Relaxed point defects in InLiMg14S15Se (P2/m)

Each is one defect in a periodic cell, named by the atoms that it adds and removes. Nearby atoms may have rearranged, and its site needn't be the most stable one. Unless it was free, the lattice is the bulk crystal's, which may come from another functional.

One S vacancy (In2Li2Mg28S29Se2, charge +2), loosely relaxed in r2SCAN:
63
Lattice="6.0348 0 -8.5448 -3.0328 7.4107 -8.5452 3.0328 7.4107 8.5452" pbc="T T T"
S 4.442 7.454 -12.79
Se 4.432 11.064 -12.777
S 1.494 5.61 -11.745
Mg 3.139 7.19 -10.61
S 4.453 9.262 -9.662
S 4.544 1.857 -9.592
S 4.571 5.484 -9.577
S 1.516 7.466 -8.653
S 1.51 11.071 -8.625
S 1.507 3.718 -8.546
S -1.512 5.602 -7.491
Mg 2.987 5.552 -7.465
Mg 2.999 9.27 -7.453
S 4.554 7.399 -6.481
S 4.557 0.039 -6.406
Mg 0.087 3.704 -6.411
Mg 0.031 7.435 -6.389
Mg 0.091 11.117 -6.396
S 4.521 11.128 -6.447
S 4.519 3.668 -6.35
Mg 6.113 1.82 -5.516
S 1.451 5.626 -5.407
S 1.486 9.276 -5.376
S 1.567 1.875 -5.315
Mg 5.997 5.591 -5.325
Mg 5.987 9.24 -5.327
Mg 5.985 12.995 -5.333
Mg 2.861 3.925 -4.393
Se -1.509 3.715 -4.276
Li 3.015 7.449 -4.281
Mg 3.014 11.103 -4.283
S 4.531 5.471 -3.191
Mg 0.043 5.587 -3.234
Mg 0.057 9.242 -3.225
S 4.522 9.276 -3.2
S 1.597 3.659 -2.16
Mg 5.986 7.441 -2.182
Mg 5.928 11.107 -2.163
S 1.532 0.037 -2.114
S 1.463 7.398 -2.092
S 1.5 11.13 -2.123
Mg 6.12 3.912 -2.011
Mg 3.052 5.56 -1.094
Mg 3.05 9.273 -1.099
Mg 3.044 12.967 -1.103
S 7.586 5.602 -1.043
Mg 2.924 1.856 -0.926
In 0.006 0.012 -0.004
Mg 0.012 3.701 0.001
In 0.033 7.421 0.016
S 4.54 7.405 0.002
Mg 0.028 11.118 0.013
S 1.538 1.883 1.076
S 1.529 5.523 1.065
Mg 6.023 5.569 1.107
S 1.536 9.279 1.067
Mg 6.017 9.269 1.087
Mg 3.074 7.419 2.171
S 4.504 5.513 3.169
Li 5.883 7.215 4.154
S 1.519 7.403 4.273
Mg 3.081 5.588 5.314
Mg 3.076 9.233 5.314

One Se vacancy (In2Li2Mg28S30Se, charge +2), relaxed in r2SCAN:
63
Lattice="6.0348 0 -8.5448 -3.0328 7.4107 -8.5452 3.0328 7.4107 8.5452" pbc="T T T"
S 1.6 9.329 -11.779
Mg 2.961 7.404 -10.724
S -1.495 7.482 -10.596
S 4.539 9.315 -9.725
Mg 0.038 5.559 -9.632
S 4.524 5.568 -9.603
Mg 0.039 9.284 -9.642
S 1.502 3.704 -8.547
Mg 6.029 3.705 -8.545
S 1.502 7.448 -8.547
S -1.518 5.566 -7.496
Mg 2.968 5.56 -7.466
Mg 2.963 9.284 -7.449
S 4.497 7.483 -6.499
Mg 0.139 11.115 -6.533
S 4.5 11.115 -6.455
Mg 0.112 3.704 -6.388
S 4.589 3.704 -6.379
Mg 0.04 7.404 -6.371
Mg 5.853 1.663 -5.415
S 1.519 1.85 -5.353
S 1.519 5.559 -5.353
Mg 5.854 5.746 -5.415
S 1.405 9.329 -5.322
Mg 5.981 9.257 -5.327
Mg 5.98 12.974 -5.328
Li 3.025 0.007 -4.27
Mg 3.017 3.705 -4.279
Li 3.02 7.409 -4.274
S -1.516 7.487 -4.275
Mg 3.017 11.116 -4.273
Mg 0.057 1.848 -3.227
S 4.633 5.49 -3.232
Mg 0.058 5.561 -3.226
S 4.518 9.263 -3.201
S 4.519 12.968 -3.201
Mg 0.184 9.076 -3.139
Mg 0.186 13.154 -3.139
Mg 5.994 7.416 -2.18
S 1.449 11.116 -2.17
Mg 5.925 11.115 -2.162
S 1.537 3.705 -2.094
S 1.539 7.338 -2.052
Mg 5.897 3.703 -2.015
S 7.57 5.506 -1.178
Mg 3.073 5.536 -1.1
Mg 3.071 9.259 -1.086
S 7.557 9.253 -1.057
In 0.001 -0.001 -0.001
S 4.534 3.705 -0.001
In 0.001 7.41 -0.002
S 4.536 7.372 -0.002
Mg 0.007 11.115 -0.006
S 1.515 9.254 1.049
Mg 5.998 5.535 1.094
Mg 6.001 9.26 1.079
S 1.502 1.908 1.17
S 1.502 5.503 1.171
S 7.529 7.337 2.045
Mg 3.075 7.415 2.174
S 4.436 5.49 3.223
S 1.518 7.332 4.27
Se 1.515 11.116 4.269

One Li vacancy (In2LiMg28S30Se2, charge -1), loosely relaxed in r2SCAN:
63
Lattice="6.0348 0 -8.5448 -3.0328 7.4107 -8.5452 3.0328 7.4107 8.5452" pbc="T T T"
Mg 2.908 7.418 -10.757
Mg 0.017 5.57 -9.674
S 4.509 5.565 -9.614
S 4.515 9.257 -9.606
S 1.5 3.709 -8.552
S 1.505 7.412 -8.544
Mg 2.984 5.554 -7.453
Mg 2.98 9.277 -7.456
S 4.551 7.42 -6.455
Mg 0.099 3.715 -6.399
S 4.528 3.709 -6.436
Mg 0.04 7.415 -6.375
Mg 0.097 11.108 -6.402
S 4.528 11.113 -6.437
S 1.479 1.906 -5.38
S 1.51 5.561 -5.353
S 1.475 12.917 -5.382
Mg 5.957 1.812 -5.302
Mg 5.985 5.589 -5.323
Mg 5.987 9.243 -5.319
S 1.514 9.269 -5.35
Mg 5.953 13.01 -5.305
Se -1.516 3.713 -4.278
Mg 3.014 3.665 -4.278
S -1.515 7.406 -4.274
Li 3.016 7.412 -4.277
Mg 3.02 11.166 -4.277
Mg 0.077 1.819 -3.252
S 4.552 1.91 -3.173
Mg 0.047 5.586 -3.228
S 4.517 5.557 -3.199
Mg 0.041 9.236 -3.23
S 4.516 9.265 -3.199
S 4.557 12.924 -3.17
Mg 5.938 3.716 -2.152
Mg 5.99 7.412 -2.183
Mg 5.933 11.108 -2.158
S 1.506 3.713 -2.117
S 1.482 7.414 -2.101
S 1.505 11.109 -2.12
S 1.445 0.007 -2.045
Mg 3.053 1.848 -1.126
S 7.528 5.54 -1.077
Mg 3.049 5.554 -1.099
Mg 3.051 9.271 -1.096
S 7.527 9.29 -1.078
In 0.001 0.001 -0.003
Mg -0.001 3.709 -0.006
S 4.529 3.711 -0.006
In -0.002 7.411 -0.006
S 4.531 7.41 -0.012
Mg -0.003 11.121 -0.007
S 1.534 1.883 1.07
S 1.521 5.567 1.059
Mg 6.013 5.566 1.119
S 1.515 9.262 1.057
Mg 6.01 9.257 1.119
S 1.538 12.941 1.075
S 7.616 7.413 2.035
Mg 3.125 7.414 2.2
Se 1.517 3.71 4.265
S 1.515 7.415 4.264
Mg 3.111 5.601 5.297

One Mg vacancy (In2Li2Mg27S30Se2, charge -2), loosely relaxed in r2SCAN:
63
Lattice="6.0348 0 -8.5448 -3.0328 7.4107 -8.5452 3.0328 7.4107 8.5452" pbc="T T T"
Mg 2.963 5.604 -13.871
S 1.524 9.254 -11.719
Mg 2.973 7.405 -10.714
S 4.437 5.628 -9.668
Mg 0.021 5.569 -9.64
S 4.541 9.279 -9.592
S 4.539 12.972 -9.594
S 1.504 7.411 -8.547
S 1.509 11.12 -8.542
Mg 3.036 1.902 -7.466
Mg 3.038 5.517 -7.463
Mg 2.984 9.26 -7.458
S -1.43 9.197 -7.431
Mg 0.098 3.708 -6.407
Mg 0.034 7.425 -6.383
S 4.551 7.423 -6.45
Mg 0.048 11.115 -6.432
S 4.529 11.116 -6.427
S 4.461 3.707 -6.33
Mg 5.989 1.87 -5.379
Mg 5.984 5.545 -5.377
S 1.48 5.577 -5.377
S 1.516 9.295 -5.352
S 1.513 12.938 -5.353
Mg 5.997 9.222 -5.321
Li 3.017 0.013 -4.273
Mg 3.022 3.71 -4.279
S -1.513 7.412 -4.276
Li 3.019 7.403 -4.272
Se -1.501 11.122 -4.265
Mg 3.02 11.117 -4.277
Mg 0.055 1.87 -3.175
Mg 0.056 5.547 -3.168
S 4.556 5.574 -3.172
Mg 0.044 9.224 -3.229
S 4.524 9.3 -3.201
S 4.525 12.939 -3.199
S 1.584 3.707 -2.225
Mg 6.001 7.425 -2.174
Mg 5.947 3.711 -2.145
S 1.495 7.425 -2.108
S 1.514 11.119 -2.123
Mg 5.996 11.115 -2.118
S 1.489 14.815 -2.106
Mg 3.003 1.895 -1.086
Mg 3.001 5.521 -1.087
S 7.476 9.186 -1.121
Mg 3.058 9.26 -1.095
In 0.01 0.123 0.002
In 0.001 7.291 -0.007
S 4.539 7.412 -0.003
Mg 0.002 11.124 -0.004
S 4.526 11.122 -0.013
S 1.501 9.278 1.039
S 1.507 12.959 1.042
S 1.605 5.63 1.12
Mg 6.019 5.564 1.089
S 7.58 7.407 2.095
Mg 3.07 7.406 2.165
S 4.516 9.254 3.168
S 1.521 7.412 4.27
Se 1.513 11.121 4.256
Mg 3.078 5.602 5.317

One In vacancy (InLi2Mg28S30Se2, charge -2, atomic moments summing to 0.7 μB), loosely relaxed in r2SCAN:
63
Lattice="6.0348 0 -8.5448 -3.0328 7.4107 -8.5452 3.0328 7.4107 8.5452" pbc="T T T"
S -1.467 7.411 -10.736
Mg 2.953 7.413 -10.732
Mg -0.062 5.603 -9.615
S 4.537 5.575 -9.606
S 4.536 9.256 -9.607
S 1.52 7.415 -8.55
S 1.503 3.709 -8.549
Mg 3.067 1.814 -7.484
S -1.453 5.501 -7.452
Mg 2.982 5.548 -7.461
Mg 2.983 9.28 -7.461
S 4.525 3.723 -6.426
Mg 0.066 3.761 -6.436
Mg -0.045 7.412 -6.441
S 4.554 7.414 -6.448
Mg 0.072 11.075 -6.432
S 4.525 11.107 -6.427
Mg 5.994 1.784 -5.42
S 1.48 1.901 -5.372
S 1.518 5.569 -5.353
S 1.515 9.258 -5.355
Mg 5.997 13.046 -5.426
Mg 5.987 5.584 -5.319
Mg 5.986 9.244 -5.32
Li 3.019 0.003 -4.277
Se -1.515 3.708 -4.277
Mg 3.019 3.704 -4.276
S -1.511 7.414 -4.264
Li 3.019 7.415 -4.277
Mg 3.018 11.124 -4.277
S 4.556 1.897 -3.18
Mg 0.051 5.584 -3.235
S 4.521 5.571 -3.2
Mg 0.051 9.244 -3.235
S 4.521 9.259 -3.201
S 4.557 12.928 -3.182
Mg 0.041 1.782 -3.128
Mg 0.043 13.044 -3.134
S 1.512 3.722 -2.127
Mg 5.964 3.755 -2.122
S 1.483 7.414 -2.106
Mg 6.082 7.417 -2.113
S 1.512 11.105 -2.128
Mg 5.971 11.069 -2.119
Mg 2.97 1.811 -1.074
Mg 3.055 5.549 -1.093
S 7.494 5.5 -1.103
Mg 3.056 9.28 -1.093
S 7.49 9.329 -1.103
Mg -0.002 3.586 -0.006
S 4.535 3.709 -0.005
In 0.001 7.414 -0.004
S 4.517 7.415 -0.004
Mg 0.004 11.243 -0.003
S 1.576 1.918 1.094
S 1.501 5.573 1.052
Mg 6.099 5.607 1.065
S 1.502 9.252 1.051
Mg 3.084 7.414 2.178
S 7.505 7.417 2.182
S 4.515 5.52 3.172
Se 1.517 3.708 4.268
S 1.513 7.415 4.254

One interstitial S atom (In2Li2Mg28S31Se2, charge -2), loosely relaxed in r2SCAN:
65
Lattice="6.0348 0 -8.5448 -3.0328 7.4107 -8.5452 3.0328 7.4107 8.5452" pbc="T T T"
Mg 3.234 5.491 -13.797
Mg 3.234 9.378 -13.748
S 1.537 5.528 -11.659
S 1.538 9.338 -11.672
Mg 2.948 7.431 -10.711
S 4.43 2.033 -9.733
Mg -0.021 5.614 -9.651
S 4.533 5.601 -9.622
S 4.535 9.273 -9.621
S 1.466 3.781 -8.573
In 6.006 0.036 -8.521
Mg 6.02 3.694 -8.527
S 1.521 7.439 -8.533
In 6.029 7.432 -8.538
Mg 6.021 11.181 -8.532
S -1.384 5.436 -7.429
Mg 2.986 5.627 -7.437
Mg 2.987 9.257 -7.438
Mg 0.095 3.74 -6.396
S 4.523 3.921 -6.433
Mg 0.035 7.442 -6.405
S 4.525 7.445 -6.415
S 4.523 10.974 -6.429
Mg 0.094 11.133 -6.4
S 4.457 1.067 -6.326
S 4.417 13.865 -6.274
S 1.504 5.591 -5.331
Mg 5.974 5.651 -5.318
Mg 5.976 9.231 -5.317
S 1.508 9.288 -5.332
Li 3.065 0.032 -4.335
Se -1.477 3.681 -4.25
Mg 3.038 3.708 -4.302
S -1.496 7.433 -4.263
Li 3.018 7.44 -4.272
S 7.531 7.436 -4.291
Mg 3.036 11.177 -4.297
Mg 0.07 1.817 -3.195
Mg 0.084 5.595 -3.199
S 4.51 5.587 -3.188
Mg 0.086 9.279 -3.203
S 4.507 9.29 -3.19
S 1.623 0.031 -2.294
Mg 5.936 3.735 -2.154
Mg 6.027 7.443 -2.175
Mg 5.938 11.138 -2.155
S 1.523 3.735 -2.127
S 1.507 7.44 -2.134
S 1.517 11.137 -2.122
S 7.461 5.433 -1.182
Mg 3.014 1.854 -1.1
Mg 3.015 5.574 -1.124
Mg 3.016 9.302 -1.127
S 4.505 3.688 -0.027
S 4.53 7.437 -0.014
Mg 5.866 5.441 0.883
Mg 5.83 9.435 0.895
S 1.527 5.599 1.038
S 1.524 9.276 1.035
S 1.656 2.029 1.115
Mg 3.073 7.432 2.187
S 4.447 5.525 3.178
S 4.459 9.339 3.176
Se 1.56 3.795 4.302
Mg 3.11 5.654 5.351

One interstitial S atom (In2Li2Mg28S31Se2, charge -1, atomic moments summing to 0.6 μB), relaxed in r2SCAN:
65
Lattice="6.0348 0 -8.5448 -3.0328 7.4107 -8.5452 3.0328 7.4107 8.5452" pbc="T T T"
Mg 3.226 5.498 -13.741
Mg 3.213 9.381 -13.712
S 1.525 5.531 -11.658
Mg 2.947 7.434 -10.711
S 4.475 1.97 -9.723
Mg -0.008 5.607 -9.647
S 4.525 5.591 -9.642
S 4.52 9.292 -9.637
S 1.455 3.788 -8.572
In 6.026 0.052 -8.547
Mg 6.028 3.716 -8.537
S 1.522 7.44 -8.535
In 6.03 7.439 -8.544
Mg 6.019 11.168 -8.526
S -1.428 5.522 -7.462
Mg 2.994 5.621 -7.444
Mg 2.991 9.258 -7.438
S 4.518 1.043 -6.421
Mg 0.09 3.757 -6.396
S 4.531 3.904 -6.443
Mg 0.059 7.444 -6.388
S 4.537 7.44 -6.432
S 4.52 10.976 -6.427
Mg 0.088 11.115 -6.397
S 4.425 13.835 -6.289
S 1.452 1.922 -5.363
S 1.509 5.587 -5.34
Mg 5.977 5.645 -5.324
Mg 5.971 9.233 -5.318
S 1.508 9.288 -5.333
Li 3.055 0.003 -4.325
Mg 3.042 3.715 -4.307
S -1.496 7.44 -4.261
Li 3.018 7.439 -4.274
S 7.534 7.44 -4.295
Mg 3.034 11.167 -4.295
Se -1.464 3.668 -4.241
Mg 0.079 1.819 -3.214
Mg 0.092 5.599 -3.206
S 4.512 5.586 -3.19
Mg 0.091 9.28 -3.202
S 4.505 9.289 -3.187
S 4.555 1.917 -3.145
S 1.555 0.03 -2.185
Mg 5.935 3.752 -2.152
Mg 6.004 7.443 -2.194
Mg 5.935 11.12 -2.152
S 1.52 3.734 -2.129
S 1.5 7.44 -2.118
S 1.511 11.146 -2.117
Mg 3.032 1.862 -1.11
S 7.507 5.519 -1.146
Mg 3.014 5.576 -1.131
Mg 3.01 9.304 -1.128
S 4.496 3.681 -0.036
S 4.528 7.44 -0.017
Mg 5.818 5.444 0.905
Mg 5.802 9.436 0.917
S 1.544 5.592 1.045
S 1.541 9.29 1.049
S 1.63 1.966 1.075
Mg 3.078 7.435 2.186
S 4.451 5.524 3.188
Se 1.563 3.802 4.316
Mg 3.106 5.65 5.342

One interstitial Se atom (In2Li2Mg28S30Se3, charge -2), loosely relaxed in r2SCAN:
65
Lattice="6.0348 0 -8.5448 -3.0328 7.4107 -8.5452 3.0328 7.4107 8.5452" pbc="T T T"
Mg 2.963 5.597 -13.88
Mg 2.961 9.223 -13.882
Li 0.029 7.412 -12.797
S 4.5 7.411 -12.845
Mg 2.988 7.409 -10.719
S -1.425 7.41 -10.627
S 4.484 5.505 -9.68
S 4.482 9.314 -9.68
Mg 0.034 5.56 -9.647
Mg 0.033 9.261 -9.648
S 4.516 1.914 -9.498
S 4.519 12.908 -9.495
S 1.552 3.745 -8.589
S 1.46 7.411 -8.595
S 1.55 11.076 -8.59
In -3.02 7.412 -8.547
Mg 3.002 1.874 -7.472
S -1.518 5.587 -7.48
Mg 2.941 5.596 -7.511
S -1.516 9.232 -7.479
Mg 2.942 9.224 -7.512
Mg 3 12.946 -7.472
Mg 0.081 3.719 -6.446
S 4.456 3.662 -6.437
Mg 0.036 7.41 -6.392
Mg 0.082 11.102 -6.445
S 4.456 11.158 -6.438
S 4.102 7.409 -6.318
Mg 5.685 5.432 -5.402
S 1.427 5.495 -5.368
S 1.428 9.326 -5.369
Mg 5.682 9.388 -5.396
Mg 3 3.688 -4.304
Se 7.525 3.764 -4.311
Li 2.864 7.403 -4.289
Mg 2.998 11.134 -4.304
Se 7.525 11.055 -4.311
S 7.826 7.41 -3.46
Mg 0.185 1.927 -3.212
S 4.532 1.862 -3.224
S 4.532 5.52 -3.175
Mg 0.009 5.602 -3.222
Mg 0.011 9.219 -3.222
S 4.532 9.301 -3.172
Mg 0.184 12.895 -3.213
S 4.532 12.958 -3.225
S 1.543 3.674 -2.214
Mg 5.985 3.673 -2.157
S 1.533 7.409 -2.232
S 1.542 11.149 -2.215
Mg 5.986 11.149 -2.157
Mg 5.845 7.409 -2.119
Mg 2.988 5.517 -1.164
Mg 2.987 9.302 -1.166
Mg -0.005 3.691 -0.052
S 4.555 7.411 -0.071
Mg -0.004 11.126 -0.051
In 0.096 7.411 0.147
S 1.66 5.182 0.863
S 1.664 9.636 0.862
Mg 3.384 7.412 1.998
S 7.541 7.409 2.138
Se 1.132 7.412 2.969
S 4.547 5.561 3.152
S 4.548 9.261 3.153

One interstitial Mg atom (In2Li2Mg29S30Se2, charge +2), loosely relaxed in r2SCAN:
65
Lattice="6.0348 0 -8.5448 -3.0328 7.4107 -8.5452 3.0328 7.4107 8.5452" pbc="T T T"
Mg 3.351 9.232 -13.911
S 1.541 5.527 -11.73
S 1.595 9.299 -11.651
Mg 3.006 7.38 -10.689
S 4.546 1.865 -9.632
S 4.513 5.525 -9.58
Mg 0.02 5.565 -9.625
Mg 0.047 9.287 -9.637
S 4.523 9.27 -9.619
S 1.471 3.756 -8.582
S 1.503 7.424 -8.564
In 6.032 7.429 -8.542
S -1.519 5.583 -7.495
Mg 2.965 5.591 -7.473
Mg 2.998 9.267 -7.461
Mg 2.979 12.931 -7.465
Mg 0.036 3.778 -6.451
S 4.556 7.378 -6.457
Mg 0.074 7.432 -6.398
Mg 0.12 11.12 -6.415
S 4.528 11.105 -6.43
S 4.59 14.765 -6.449
S 4.455 3.564 -6.343
S 1.474 5.6 -5.396
S 1.502 9.279 -5.367
Mg 6.02 5.623 -5.302
Mg 5.991 9.232 -5.333
Mg 6.012 12.955 -5.317
Mg 3.612 1.581 -5.126
Se -1.505 3.711 -4.284
S -1.483 7.396 -4.264
Li 3.023 7.511 -4.283
Mg 3.027 11.049 -4.29
Mg 2.933 4.151 -4.15
Li 2.782 14.1 -3.93
Mg 0.025 5.597 -3.21
S 4.576 5.602 -3.167
Mg 0.079 9.247 -3.206
S 4.538 9.28 -3.19
Mg 6.002 7.438 -2.199
Mg 5.95 11.121 -2.184
S 1.497 0.037 -2.126
S 1.523 3.72 -2.138
Mg 6.003 3.769 -2.115
S 1.481 7.399 -2.086
S 1.511 11.15 -2.128
Mg 3.047 5.569 -1.066
S 7.562 5.588 -1.055
Mg 3.008 9.276 -1.127
In 0.024 0.001 -0.036
Mg 0.009 3.725 -0.013
S 4.541 3.719 -0.015
S 4.525 7.407 -0.012
Mg 0 11.106 -0.004
Mg 5.882 9.33 0.739
S 1.543 1.868 1.013
S 1.521 9.273 1.048
S 1.496 5.527 1.076
Mg 3.024 7.378 2.142
S 4.412 9.304 3.108
S 4.519 5.533 3.155
Se 1.542 3.74 4.28
S 1.53 7.421 4.273
Mg 3.053 5.592 5.325
Mg 3.065 9.25 5.296

One interstitial In atom (In3Li2Mg28S30Se2, charge +3), relaxed in r2SCAN:
65
Lattice="6.0348 0 -8.5448 -3.0328 7.4107 -8.5452 3.0328 7.4107 8.5452" pbc="T T T"
Mg 3.271 7.41 -10.756
Li 0.735 7.412 -10.674
S 4.485 5.514 -9.677
S 4.485 9.306 -9.677
Mg 5.994 3.723 -8.595
S 1.475 7.41 -8.606
Mg 5.994 11.097 -8.595
Mg 2.981 5.55 -7.506
Mg 2.98 9.271 -7.506
S 4.489 3.677 -6.478
Mg 0.019 3.761 -6.481
S 4.536 7.411 -6.534
Mg 0.019 11.058 -6.481
S 4.489 11.143 -6.477
Mg 0.06 7.41 -6.428
Mg 6.004 1.858 -5.402
S 1.476 5.535 -5.439
Mg 5.955 5.591 -5.381
Mg 5.955 9.23 -5.381
S 1.476 9.284 -5.438
Mg 6.005 12.962 -5.402
S -1.531 7.41 -4.375
Se 7.52 3.698 -4.334
Mg 2.99 3.809 -4.341
Li 3.006 7.411 -4.339
Mg 2.99 11.011 -4.342
Se 7.521 11.123 -4.333
S 4.468 1.811 -3.262
Mg 0.045 5.591 -3.305
Mg 0.044 9.231 -3.305
S 4.468 13.012 -3.262
S 4.512 5.534 -3.241
S 4.512 9.288 -3.241
Mg 5.945 7.411 -2.257
S 1.469 3.717 -2.201
Mg 5.954 3.753 -2.188
S 1.469 11.103 -2.202
Mg 5.956 11.066 -2.187
S 1.445 7.411 -2.14
Mg 3.023 5.592 -1.161
Mg 3.023 9.23 -1.162
S 7.547 5.584 -1.121
S 7.547 9.237 -1.121
Mg 2.939 2.119 -1.01
Mg 2.938 12.702 -1.011
S 4.526 3.732 -0.052
S 4.526 11.089 -0.053
In 0.001 7.41 -0.042
S 4.525 7.41 -0.036
S 1.463 1.824 0.999
S 1.514 5.519 1.013
Mg 6.003 5.527 0.963
S 1.514 9.301 1.013
Mg 6.004 9.295 0.963
S 1.463 12.997 0.999
S 7.566 7.41 2.044
Mg 2.947 7.411 2.052
S 4.501 5.546 3.127
S 4.502 9.275 3.128
In 5.95 7.41 3.991
S 1.508 7.41 4.211
Mg 2.991 5.556 5.273
Mg 2.992 9.265 5.273
S 4.537 7.41 6.315
In 3.028 7.41 8.429

One interstitial In atom (In3Li2Mg28S30Se2, charge +1), loosely relaxed in r2SCAN:
65
Lattice="6.0348 0 -8.5448 -3.0328 7.4107 -8.5452 3.0328 7.4107 8.5452" pbc="T T T"
Mg 2.997 5.616 -13.891
S 1.568 5.52 -11.695
Mg 3.039 7.458 -10.711
S 4.51 1.965 -9.679
S 4.549 5.614 -9.629
S 4.555 9.324 -9.645
Mg 0.134 5.575 -9.418
S 1.539 3.74 -8.558
S 1.53 7.475 -8.574
Mg 3.019 1.945 -7.556
S -1.459 5.547 -7.465
Mg 3.039 5.61 -7.464
Mg 3.017 9.31 -7.506
S 4.587 0.059 -6.494
S 4.542 3.744 -6.45
S 4.57 7.471 -6.479
Mg 0.079 11.118 -6.455
S 4.552 11.16 -6.467
Mg 0.068 3.825 -6.444
Mg 0.051 7.458 -6.39
Mg 6.076 1.907 -5.398
S 1.462 2.004 -5.446
S 1.525 5.623 -5.39
Mg 5.989 5.639 -5.374
S 1.514 9.281 -5.401
Mg 6.028 9.281 -5.373
In 3.106 0.334 -4.403
Mg 3.117 10.867 -4.422
Se -1.502 3.766 -4.305
Mg 3.041 3.881 -4.304
Li 3.039 7.425 -4.302
S -1.523 7.466 -4.307
Mg 0.071 5.65 -3.254
Mg 0.065 9.276 -3.26
Li 2.343 13.039 -3.317
Mg 0.011 1.925 -3.242
S 4.615 2.003 -3.165
S 4.558 5.623 -3.221
S 4.566 9.285 -3.218
S 1.52 0.046 -2.172
S 1.54 3.751 -2.162
Mg 6.004 7.465 -2.192
Mg 6.001 11.114 -2.151
S 1.554 11.202 -2.178
Mg 5.994 3.823 -2.138
S 1.51 7.471 -2.137
Mg 3.084 1.962 -1.067
S 7.51 5.547 -1.109
Mg 3.066 5.617 -1.129
Mg 3.072 9.307 -1.128
In 0.044 0.065 -0.055
Mg 0.025 3.767 -0.035
S 4.559 3.763 -0.025
In 0.026 7.465 -0.038
S 4.566 7.466 -0.015
Mg 0.031 11.164 -0.042
S 1.532 5.615 1.024
Mg 6.018 5.579 1.046
S 1.541 9.32 1.011
S 1.583 1.965 1.051
Mg 3.05 7.454 2.097
S 4.496 5.516 3.125
Se 1.52 3.743 4.232
S 1.531 7.481 4.225
Mg 2.812 5.643 5.314

One interstitial In atom (In3Li2Mg28S30Se2, charge +2, atomic moments summing to 0.6 μB), relaxed in r2SCAN:
65
Lattice="6.0348 0 -8.5448 -3.0328 7.4107 -8.5452 3.0328 7.4107 8.5452" pbc="T T T"
Mg 3.015 5.616 -13.895
S 1.528 5.578 -11.737
Mg 3.052 7.462 -10.709
S 4.53 1.924 -9.663
S 4.533 9.34 -9.66
S 4.53 5.595 -9.646
Mg 0.143 5.583 -9.404
S 1.545 3.741 -8.559
S 1.534 7.484 -8.582
Mg 3.02 1.943 -7.555
S -1.493 5.595 -7.488
Mg 3.043 5.613 -7.465
Mg 3.022 9.313 -7.504
S 4.573 0.044 -6.48
S 4.573 7.471 -6.489
Mg 0.088 11.129 -6.454
S 4.555 11.178 -6.472
S 4.542 3.736 -6.449
Mg 0.068 3.829 -6.447
Mg 0.064 7.458 -6.384
Mg 6.077 1.903 -5.402
S 1.488 1.968 -5.418
S 1.525 5.612 -5.395
Mg 5.985 5.641 -5.374
S 1.508 9.295 -5.408
Mg 6.021 9.284 -5.375
In 3.106 0.298 -4.404
Mg 3.126 10.858 -4.428
Se -1.499 3.764 -4.305
Mg 3.039 3.886 -4.303
Li 3.04 7.426 -4.303
S -1.517 7.467 -4.307
Mg 0.076 5.648 -3.253
Mg 0.068 9.275 -3.259
Li 2.306 12.984 -3.267
Mg 0.014 1.923 -3.238
S 4.592 1.967 -3.195
S 4.559 5.61 -3.217
S 4.574 9.296 -3.207
S 1.534 0.038 -2.197
S 1.542 3.743 -2.164
Mg 5.99 7.462 -2.196
Mg 5.997 11.125 -2.158
S 1.548 11.185 -2.164
Mg 5.999 3.83 -2.138
S 1.509 7.469 -2.129
Mg 3.081 1.96 -1.073
Mg 3.063 5.615 -1.129
S 7.544 5.598 -1.08
Mg 3.071 9.305 -1.124
In 0.05 0.075 -0.064
Mg 0.026 3.773 -0.038
S 4.557 3.761 -0.028
In 0.025 7.464 -0.038
S 4.564 7.466 -0.007
Mg 0.031 11.152 -0.044
S 1.564 1.924 1.031
S 1.55 5.595 1.039
Mg 6.015 5.576 1.033
S 1.558 9.339 1.03
Mg 3.032 7.462 2.093
S 4.536 5.582 3.16
Se 1.52 3.74 4.227
S 1.524 7.492 4.224
Mg 2.793 5.658 5.309

S in place of one Li atom (In2LiMg28S31Se2, charge +1), relaxed in r2SCAN:
64
Lattice="6.0348 0 -8.5448 -3.0328 7.4107 -8.5452 3.0328 7.4107 8.5452" pbc="T T T"
Mg 3.012 9.224 -13.956
S 4.502 7.401 -12.817
Se 4.468 11.087 -12.787
Mg 2.998 7.309 -10.691
S 4.458 9.255 -9.65
S 4.465 1.927 -9.649
S 4.517 5.532 -9.61
Mg -0.04 9.261 -9.565
S 1.497 7.403 -8.558
S 1.505 11.084 -8.599
In 6.033 0.017 -8.547
Mg 6.033 11.121 -8.548
S -1.5 5.543 -7.474
Mg 2.988 5.547 -7.46
Mg 2.982 9.26 -7.451
Mg 2.998 12.961 -7.449
Mg -0.032 3.867 -6.5
S 4.555 7.406 -6.463
S 4.511 3.695 -6.409
Mg 0.04 7.429 -6.373
Mg 0.094 11.092 -6.396
S 4.533 11.108 -6.439
S 1.492 5.536 -5.371
S 1.512 9.265 -5.352
S 1.492 12.924 -5.387
Mg 5.993 5.582 -5.328
Mg 5.984 9.227 -5.32
Mg 5.978 12.991 -5.329
S 1.676 1.74 -5.239
S 3.019 0.443 -4.274
Mg 3.015 3.884 -4.277
Li 3.015 7.451 -4.276
Mg 3.015 11.117 -4.275
S 4.357 1.742 -3.314
S 4.54 5.534 -3.181
Mg 0.04 5.582 -3.223
Mg 0.049 9.228 -3.231
S 4.52 9.267 -3.2
S 4.54 12.927 -3.166
Mg 0.055 12.988 -3.224
Mg 5.99 7.43 -2.179
Mg 5.938 11.092 -2.154
S 1.522 3.695 -2.141
S 1.477 7.406 -2.087
S 1.5 11.108 -2.109
S 1.386 0.002 -1.962
Mg 6.067 3.869 -2.047
Mg 3.045 5.548 -1.09
S 7.534 5.547 -1.077
Mg 3.051 9.26 -1.1
Mg 3.035 12.962 -1.101
Mg -0.001 3.706 -0.002
In -0.001 7.409 -0.002
S 4.537 7.404 0.009
S 4.526 11.086 0.047
Mg 6.071 9.263 1.015
S 1.568 1.928 1.099
S 1.516 5.532 1.059
S 1.574 9.255 1.099
S 7.675 7.414 1.957
Mg 3.036 7.309 2.142
Se 1.561 11.089 4.237
S 1.53 7.4 4.269
Mg 3.02 9.226 5.404
